Relaxed crystal structures

Cr4SiS8 (F-43m), relaxed in r2SCAN+U:
{"group": "F-43m", "cell": {"a": 9.897}, "sites": [["Cr", "16e", 0.3818, 0.3818, 0.3818], ["Si", "4a", 0, 0, 0], ["S", "16e", 0.1269, 0.1269, 0.1269], ["S", "16e", 0.6172, 0.6172, 0.6172]]}

Cr4SiSe8 (F-43m), relaxed in r2SCAN+U:
{"group": "F-43m", "cell": {"a": 10.452}, "sites": [["Cr", "16e", 0.3824, 0.3824, 0.3824], ["Si", "4a", 0, 0, 0], ["Se", "16e", 0.1288, 0.1288, 0.1288], ["Se", "16e", 0.6184, 0.6184, 0.6184]]}

PbCr4S8 (F-43m), relaxed in r2SCAN:
{"group": "F-43m", "cell": {"a": 10.227}, "sites": [["Cr", "16e", 0.3832, 0.3832, 0.3832], ["Pb", "4a", 0, 0, 0], ["S", "16e", 0.1429, 0.1429, 0.1429], ["S", "16e", 0.6135, 0.6135, 0.6135]]}
